Relaxed structures from a DFT study of acetone adsorbed on amorphous Al2O3 with 7.2 OH per nm²

They can include metastable forms and reference structures, such as a clean host or a free molecule. Learned potentials proposed many of the starting structures, and made any amorphous part.

A slab (Al36C3H20O62), relaxed in r2SCAN+rVV10 with the first 52 atoms held:
121
Lattice="10.3634 0 0 -0.0736 10.699 0 0 0 33" pbc="T T F"
H 0.559 4.656 5
H 9.607 0.713 5.199
H 5.632 10.403 5.731
O 0.467 5.129 5.829
O 9.748 10.666 5.761
H 9.216 6.821 6.071
O 5.081 10.394 6.52
H 5.85 3.325 6.611
H 1.074 0.032 6.696
O 8.667 6.339 6.703
O 9.895 2.857 6.856
O 7.309 9.059 6.923
O 7.394 1.112 7.008
O 5.21 2.731 7.013
O 2.407 3.369 7.13
Al 9.449 4.684 7.081
Al 1.776 5.05 7.104
O 2.843 6.349 7.106
Al 8.641 10.293 7.097
O 1.708 0.529 7.281
Al 1.059 2.227 7.485
Al 5.694 1.061 7.626
O 7.882 4.029 7.639
O 9.609 8.793 7.656
Al 5.698 9.097 7.78
Al 8.473 2.212 7.85
Al 8.071 7.673 7.858
O 3.776 9.044 8.201
Al 3.864 3.176 8.336
O 0.419 4.942 8.326
O 9.387 0.712 8.424
Al 3.141 7.388 8.432
O 4.031 1.361 8.509
O 6.329 7.542 8.528
Al 2.936 10.63 8.5
O 5.972 10.427 8.972
Al 6.879 4.149 9.114
O 0.801 2.328 9.245
O 5.134 4.168 9.174
Al 10.305 8.272 9.16
O 1.593 7.613 9.329
O 9.011 7.104 9.36
O 7.605 2.534 9.503
O 2.728 4.054 9.619
Al 0.226 0.58 9.739
O 4.096 6.629 9.674
Al 0.954 4.024 9.782
O 1.936 10.629 9.955
O 7.274 5.504 10.122
Al 5.875 6.843 10.183
O 9.971 9.604 10.252
Al 4.009 4.947 10.604
Al 5.899 10.123 10.644
Al 8.886 5.94 10.719
O 10.043 4.541 10.951
Al 8.036 1.818 11.083
Al 1.995 7.262 11.076
O 9.758 1.323 11.217
O 6.371 8.447 11.2
O 4.395 10.541 11.498
O 6.892 0.571 11.574
O 2.477 5.643 11.567
O 5.233 5.969 11.617
O 0.273 7.424 11.654
Al 2.56 10.392 11.682
O 4.528 3.547 11.751
Al 10.097 9.125 11.896
O 2.752 8.528 12.046
O 7.699 3.124 12.202
O 2.319 1.426 12.339
O 8.601 5.939 12.533
O 0.895 10.217 12.523
Al 0.415 1.195 12.713
Al 6.043 3.347 12.744
Al 3.511 2.59 12.836
Al 9.588 4.361 12.814
Al 7.065 8.472 12.884
Al 5.348 0.228 13.038
O 8.811 8.637 12.952
Al 2.258 5.347 13.308
Al 5.152 6.122 13.325
O 0.266 2.905 13.366
Al 9.956 7.014 13.419
O 5.107 1.915 13.507
O 0.536 5.481 13.526
H 1.207 3.259 13.65
O 2.62 3.728 13.8
O 6.616 9.981 13.78
O 9.439 0.881 13.942
O 6.041 4.686 13.886
O 3.504 6.549 13.871
O 6.48 7.146 13.857
Al 2.86 8.314 13.908
O 3.889 9.979 13.905
O 1.01 8.02 14.139
O 8.655 4.141 14.407
Al 7.595 5.632 14.376
Al 8.041 10.645 14.63
Al 9.178 2.493 14.833
O 8.94 6.822 14.936
H 3.901 10.017 14.879
H 0.908 8.201 15.082
O 7.606 1.566 15.346
H 8.661 7.683 15.316
H 6.719 1.922 15.43
O 2.995 8.562 15.69
O 8.465 9.446 15.82
O 6.911 5.571 16.201
H 3.299 7.811 16.2
O 10.074 2.452 16.321
H 0.609 2.782 16.328
H 9.087 9.722 16.495
H 9.438 5.71 16.822
H 9.071 4.071 17.29
C 7.408 5.371 17.315
C 8.849 5.127 17.528
H 5.458 5.386 18.195
C 6.501 5.365 18.5
H 9.135 5.309 18.563
H 6.709 4.495 19.126
H 6.725 6.246 19.109

A slab (Al36C3H20O62), relaxed in r2SCAN+rVV10 with the first 52 atoms held:
121
Lattice="10.3634 0 0 -0.0736 10.699 0 0 0 33" pbc="T T F"
H 0.559 4.656 5
H 9.607 0.713 5.199
H 5.632 10.403 5.731
O 0.467 5.129 5.829
O 9.748 10.666 5.761
H 9.216 6.821 6.071
O 5.081 10.394 6.52
H 5.85 3.325 6.611
H 1.074 0.032 6.696
O 8.667 6.339 6.703
O 9.895 2.857 6.856
O 7.309 9.059 6.923
O 7.394 1.112 7.008
O 5.21 2.731 7.013
O 2.407 3.369 7.13
Al 9.449 4.684 7.081
Al 1.776 5.05 7.104
O 2.843 6.349 7.106
Al 8.641 10.293 7.097
O 1.708 0.529 7.281
Al 1.059 2.227 7.485
Al 5.694 1.061 7.626
O 7.882 4.029 7.639
O 9.609 8.793 7.656
Al 5.698 9.097 7.78
Al 8.473 2.212 7.85
Al 8.071 7.673 7.858
O 3.776 9.044 8.201
Al 3.864 3.176 8.336
O 0.419 4.942 8.326
O 9.387 0.712 8.424
Al 3.141 7.388 8.432
O 4.031 1.361 8.509
O 6.329 7.542 8.528
Al 2.936 10.63 8.5
O 5.972 10.427 8.972
Al 6.879 4.149 9.114
O 0.801 2.328 9.245
O 5.134 4.168 9.174
Al 10.305 8.272 9.16
O 1.593 7.613 9.329
O 9.011 7.104 9.36
O 7.605 2.534 9.503
O 2.728 4.054 9.619
Al 0.226 0.58 9.739
O 4.096 6.629 9.674
Al 0.954 4.024 9.782
O 1.936 10.629 9.955
O 7.274 5.504 10.122
Al 5.875 6.843 10.183
O 9.971 9.604 10.252
Al 4.009 4.947 10.604
Al 5.901 10.118 10.642
Al 8.886 5.943 10.72
O 10.045 4.548 10.951
Al 8.031 1.82 11.085
Al 1.989 7.263 11.079
O 9.752 1.322 11.215
O 6.381 8.444 11.199
O 4.397 10.529 11.496
O 6.89 0.565 11.581
O 2.478 5.645 11.564
O 5.233 5.972 11.615
O 4.529 3.55 11.75
O 0.265 7.423 11.651
Al 2.56 10.393 11.685
Al 10.102 9.124 11.898
O 2.743 8.529 12.057
O 7.682 3.125 12.195
O 2.321 1.427 12.333
O 8.602 5.949 12.535
O 0.89 10.225 12.532
Al 0.416 1.21 12.711
Al 3.51 2.591 12.833
Al 6.036 3.345 12.753
Al 9.601 4.373 12.816
Al 7.07 8.47 12.881
Al 5.36 0.233 13.028
O 8.818 8.65 12.972
O 0.278 2.924 13.336
Al 2.265 5.343 13.304
Al 5.144 6.128 13.316
Al 9.948 7.015 13.435
O 5.098 1.91 13.501
O 0.548 5.502 13.528
H 1.207 3.262 13.649
O 2.638 3.735 13.801
O 6.618 9.975 13.785
O 9.446 0.906 13.946
O 6.027 4.693 13.89
O 3.495 6.56 13.869
O 6.472 7.15 13.856
Al 2.853 8.323 13.924
O 3.886 9.983 13.903
O 0.984 8.049 14.158
O 8.657 4.143 14.393
Al 7.589 5.622 14.386
Al 8.055 10.652 14.608
Al 9.184 2.512 14.863
H 0.705 8.596 14.901
H 3.846 10.133 14.861
O 8.932 6.793 14.953
O 7.616 1.554 15.334
H 8.692 7.646 15.363
H 6.771 1.894 15.627
O 3.062 8.578 15.694
O 8.519 9.463 15.803
O 6.933 5.472 16.211
O 10.148 2.446 16.29
H 2.597 7.966 16.265
H 6.692 8.1 16.345
H 5.004 7.61 16.361
H 0.333 3.199 16.506
H 8.991 9.796 16.569
C 5.954 7.54 16.918
C 6.333 6.117 17.073
H 5.782 8.005 17.889
H 6.177 4.362 18.287
C 5.95 5.423 18.338
H 4.888 5.584 18.538
H 6.492 5.88 19.17

A slab (Al36C3H20O62), relaxed in r2SCAN+rVV10 with the first 52 atoms held:
121
Lattice="10.3634 0 0 -0.0736 10.699 0 0 0 33" pbc="T T F"
H 0.559 4.656 5
H 9.607 0.713 5.199
H 5.632 10.403 5.731
O 0.467 5.129 5.829
O 9.748 10.666 5.761
H 9.216 6.821 6.071
O 5.081 10.394 6.52
H 5.85 3.325 6.611
H 1.074 0.032 6.696
O 8.667 6.339 6.703
O 9.895 2.857 6.856
O 7.309 9.059 6.923
O 7.394 1.112 7.008
O 5.21 2.731 7.013
O 2.407 3.369 7.13
Al 9.449 4.684 7.081
Al 1.776 5.05 7.104
O 2.843 6.349 7.106
Al 8.641 10.293 7.097
O 1.708 0.529 7.281
Al 1.059 2.227 7.485
Al 5.694 1.061 7.626
O 7.882 4.029 7.639
O 9.609 8.793 7.656
Al 5.698 9.097 7.78
Al 8.473 2.212 7.85
Al 8.071 7.673 7.858
O 3.776 9.044 8.201
Al 3.864 3.176 8.336
O 0.419 4.942 8.326
O 9.387 0.712 8.424
Al 3.141 7.388 8.432
O 4.031 1.361 8.509
O 6.329 7.542 8.528
Al 2.936 10.63 8.5
O 5.972 10.427 8.972
Al 6.879 4.149 9.114
O 0.801 2.328 9.245
O 5.134 4.168 9.174
Al 10.305 8.272 9.16
O 1.593 7.613 9.329
O 9.011 7.104 9.36
O 7.605 2.534 9.503
O 2.728 4.054 9.619
Al 0.226 0.58 9.739
O 4.096 6.629 9.674
Al 0.954 4.024 9.782
O 1.936 10.629 9.955
O 7.274 5.504 10.122
Al 5.875 6.843 10.183
O 9.971 9.604 10.252
Al 4.009 4.947 10.604
Al 5.901 10.118 10.642
Al 8.886 5.943 10.72
O 10.045 4.548 10.951
Al 8.031 1.82 11.085
Al 1.989 7.263 11.079
O 9.752 1.322 11.215
O 6.381 8.444 11.199
O 4.397 10.529 11.496
O 6.89 0.565 11.581
O 2.478 5.645 11.564
O 5.233 5.972 11.615
O 0.265 7.423 11.651
Al 2.56 10.393 11.685
O 4.529 3.551 11.75
Al 10.102 9.124 11.897
O 2.743 8.529 12.057
O 7.682 3.125 12.196
O 2.321 1.427 12.332
O 8.603 5.949 12.535
O 0.89 10.225 12.531
Al 0.416 1.21 12.711
Al 3.51 2.591 12.833
Al 6.036 3.345 12.754
Al 9.601 4.373 12.816
Al 7.07 8.47 12.88
Al 5.36 0.233 13.028
O 8.818 8.65 12.972
O 0.278 2.923 13.337
Al 2.265 5.343 13.303
Al 5.144 6.127 13.316
Al 9.948 7.015 13.434
O 5.097 1.91 13.501
O 0.548 5.502 13.528
H 1.208 3.262 13.649
O 2.637 3.735 13.801
O 6.618 9.975 13.785
O 9.446 0.906 13.946
O 6.027 4.693 13.891
O 3.495 6.56 13.869
O 6.472 7.15 13.856
Al 2.854 8.323 13.923
O 3.887 9.983 13.904
O 0.985 8.048 14.158
O 8.657 4.143 14.392
Al 7.589 5.622 14.385
Al 8.054 10.652 14.608
Al 9.184 2.512 14.863
H 0.707 8.593 14.903
H 3.849 10.132 14.861
O 8.932 6.794 14.953
O 7.616 1.555 15.333
H 8.691 7.647 15.362
H 6.774 1.893 15.637
O 3.062 8.576 15.694
O 8.517 9.463 15.805
O 6.935 5.472 16.211
O 10.146 2.446 16.291
H 2.6 7.963 16.265
H 5.008 7.606 16.356
H 6.694 8.102 16.351
H 0.337 3.195 16.505
H 8.994 9.796 16.568
C 5.954 7.54 16.919
C 6.338 6.118 17.075
H 5.776 8.004 17.889
H 6.198 4.364 18.294
C 5.965 5.424 18.343
H 4.903 5.579 18.547
H 6.507 5.887 19.172

A slab (Al36C3H20O62), relaxed in r2SCAN+rVV10 with the first 52 atoms held:
121
Lattice="10.3634 0 0 -0.0736 10.699 0 0 0 33" pbc="T T F"
H 0.559 4.656 5
H 9.607 0.713 5.199
H 5.632 10.403 5.731
O 0.467 5.129 5.829
O 9.748 10.666 5.761
H 9.216 6.821 6.071
O 5.081 10.394 6.52
H 5.85 3.325 6.611
H 1.074 0.032 6.696
O 8.667 6.339 6.703
O 9.895 2.857 6.856
O 7.309 9.059 6.923
O 7.394 1.112 7.008
O 5.21 2.731 7.013
O 2.407 3.369 7.13
Al 9.449 4.684 7.081
Al 1.776 5.05 7.104
O 2.843 6.349 7.106
Al 8.641 10.293 7.097
O 1.708 0.529 7.281
Al 1.059 2.227 7.485
Al 5.694 1.061 7.626
O 7.882 4.029 7.639
O 9.609 8.793 7.656
Al 5.698 9.097 7.78
Al 8.473 2.212 7.85
Al 8.071 7.673 7.858
O 3.776 9.044 8.201
Al 3.864 3.176 8.336
O 0.419 4.942 8.326
O 9.387 0.712 8.424
Al 3.141 7.388 8.432
O 4.031 1.361 8.509
O 6.329 7.542 8.528
Al 2.936 10.63 8.5
O 5.972 10.427 8.972
Al 6.879 4.149 9.114
O 0.801 2.328 9.245
O 5.134 4.168 9.174
Al 10.305 8.272 9.16
O 1.593 7.613 9.329
O 9.011 7.104 9.36
O 7.605 2.534 9.503
O 2.728 4.054 9.619
Al 0.226 0.58 9.739
O 4.096 6.629 9.674
Al 0.954 4.024 9.782
O 1.936 10.629 9.955
O 7.274 5.504 10.122
Al 5.875 6.843 10.183
O 9.971 9.604 10.252
Al 4.009 4.947 10.604
Al 5.889 10.124 10.645
Al 8.894 5.933 10.698
O 10.052 4.55 10.945
Al 8.021 1.816 11.084
Al 1.99 7.268 11.088
O 9.744 1.321 11.213
O 6.376 8.445 11.188
O 4.392 10.525 11.516
O 6.898 0.554 11.569
O 2.479 5.649 11.573
O 5.232 5.972 11.622
O 4.522 3.563 11.748
O 0.264 7.414 11.66
Al 2.553 10.391 11.686
Al 10.097 9.117 11.898
O 2.729 8.534 12.078
O 7.644 3.128 12.174
O 2.324 1.413 12.338
O 8.612 5.919 12.512
O 0.876 10.225 12.534
Al 0.402 1.207 12.714
Al 3.506 2.587 12.816
Al 6.017 3.334 12.763
Al 9.665 4.346 12.804
Al 7.064 8.497 12.867
O 8.817 8.617 12.968
Al 5.346 0.222 13.064
O 0.331 2.928 13.263
Al 2.269 5.349 13.315
Al 5.122 6.142 13.326
O 5.082 1.913 13.478
O 0.548 5.501 13.539
Al 9.958 7.026 13.461
H 1.23 3.247 13.629
O 2.679 3.747 13.812
O 6.489 7.138 13.804
O 6.638 9.982 13.771
O 6.039 4.709 13.912
O 3.486 6.569 13.889
O 3.926 9.95 13.947
O 9.43 0.938 13.958
Al 2.842 8.339 13.96
Al 7.636 5.621 14.087
O 0.966 8.046 14.175
O 8.639 4.115 14.343
Al 8.073 10.619 14.641
Al 9.07 2.487 14.914
O 8.852 6.718 14.942
H 4.02 10.034 14.914
H 0.757 8.457 15.023
H 8.583 7.572 15.343
O 7.596 1.476 15.402
O 2.979 8.596 15.723
O 8.588 9.364 15.737
H 6.729 1.554 15.855
H 3.893 3.681 15.858
H 2.084 1.736 16.2
O 5.139 1.016 16.33
O 10.153 2.572 16.253
H 2.887 7.84 16.301
H 0.041 3.45 16.54
H 2.786 0.121 16.592
C 4.191 1.742 16.61
C 4.359 3.224 16.739
H 8.718 9.595 16.657
C 2.819 1.19 16.802
H 5.41 3.503 16.773
H 3.828 3.604 17.614
H 2.508 1.366 17.837

A slab (Al36C3H20O62), relaxed in r2SCAN+rVV10 with the first 52 atoms held:
121
Lattice="10.3634 0 0 -0.0736 10.699 0 0 0 33" pbc="T T F"
H 0.559 4.656 5
H 9.607 0.713 5.199
H 5.632 10.403 5.731
O 0.467 5.129 5.829
O 9.748 10.666 5.761
H 9.216 6.821 6.071
O 5.081 10.394 6.52
H 5.85 3.325 6.611
H 1.074 0.032 6.696
O 8.667 6.339 6.703
O 9.895 2.857 6.856
O 7.309 9.059 6.923
O 7.394 1.112 7.008
O 5.21 2.731 7.013
O 2.407 3.369 7.13
Al 9.449 4.684 7.081
Al 1.776 5.05 7.104
O 2.843 6.349 7.106
Al 8.641 10.293 7.097
O 1.708 0.529 7.281
Al 1.059 2.227 7.485
Al 5.694 1.061 7.626
O 7.882 4.029 7.639
O 9.609 8.793 7.656
Al 5.698 9.097 7.78
Al 8.473 2.212 7.85
Al 8.071 7.673 7.858
O 3.776 9.044 8.201
Al 3.864 3.176 8.336
O 0.419 4.942 8.326
O 9.387 0.712 8.424
Al 3.141 7.388 8.432
O 4.031 1.361 8.509
O 6.329 7.542 8.528
Al 2.936 10.63 8.5
O 5.972 10.427 8.972
Al 6.879 4.149 9.114
O 0.801 2.328 9.245
O 5.134 4.168 9.174
Al 10.305 8.272 9.16
O 1.593 7.613 9.329
O 9.011 7.104 9.36
O 7.605 2.534 9.503
O 2.728 4.054 9.619
Al 0.226 0.58 9.739
O 4.096 6.629 9.674
Al 0.954 4.024 9.782
O 1.936 10.629 9.955
O 7.274 5.504 10.122
Al 5.875 6.843 10.183
O 9.971 9.604 10.252
Al 4.009 4.947 10.604
Al 5.887 10.12 10.64
Al 8.893 5.939 10.704
O 10.063 4.556 10.96
Al 8.008 1.817 11.091
Al 1.981 7.267 11.088
O 9.739 1.334 11.199
O 6.374 8.447 11.189
O 4.387 10.535 11.489
O 6.889 0.545 11.581
O 2.467 5.643 11.566
O 5.233 5.969 11.622
O 0.259 7.421 11.668
Al 2.555 10.386 11.696
O 4.498 3.573 11.776
Al 10.092 9.122 11.896
O 2.727 8.526 12.072
O 7.614 3.116 12.187
O 2.295 1.43 12.309
O 8.616 5.931 12.513
O 0.875 10.225 12.531
Al 0.394 1.205 12.69
Al 3.481 2.581 12.826
Al 5.997 3.335 12.783
Al 9.698 4.395 12.815
Al 7.059 8.507 12.87
Al 5.336 0.232 13.04
O 8.812 8.629 12.973
O 0.289 2.918 13.334
Al 2.27 5.354 13.31
Al 5.118 6.148 13.327
O 5.059 1.912 13.497
Al 9.962 7.072 13.495
O 0.559 5.547 13.56
H 1.259 3.249 13.652
O 2.587 3.722 13.793
O 6.484 7.144 13.796
O 6.606 9.983 13.794
O 9.377 0.901 13.877
O 6.037 4.715 13.919
O 3.477 6.565 13.871
O 3.858 10.019 13.876
Al 2.829 8.338 13.962
Al 7.632 5.626 14.079
O 0.955 8.104 14.231
O 8.67 4.146 14.346
Al 8.035 10.641 14.649
Al 9.176 2.5 14.782
H 3.806 10.11 14.847
O 8.822 6.74 14.94
H 0.7 8.788 14.886
O 7.613 1.581 15.316
H 8.513 7.58 15.335
O 3.14 8.64 15.678
O 8.477 9.454 15.845
H 6.94 1.83 15.95
O 10.216 2.301 16.16
H 0.307 0.397 16.263
O 0.287 10.121 16.328
H 0.45 2.991 16.447
H 2.585 8.268 16.362
H 10.255 7.628 16.758
C 9.434 9.627 16.882
H 8.797 0.867 17.527
C 9.77 8.274 17.49
H 8.862 7.782 17.838
C 8.893 10.574 17.944
H 0.081 8.414 18.334
H 7.956 10.179 18.339
H 9.61 10.671 18.761
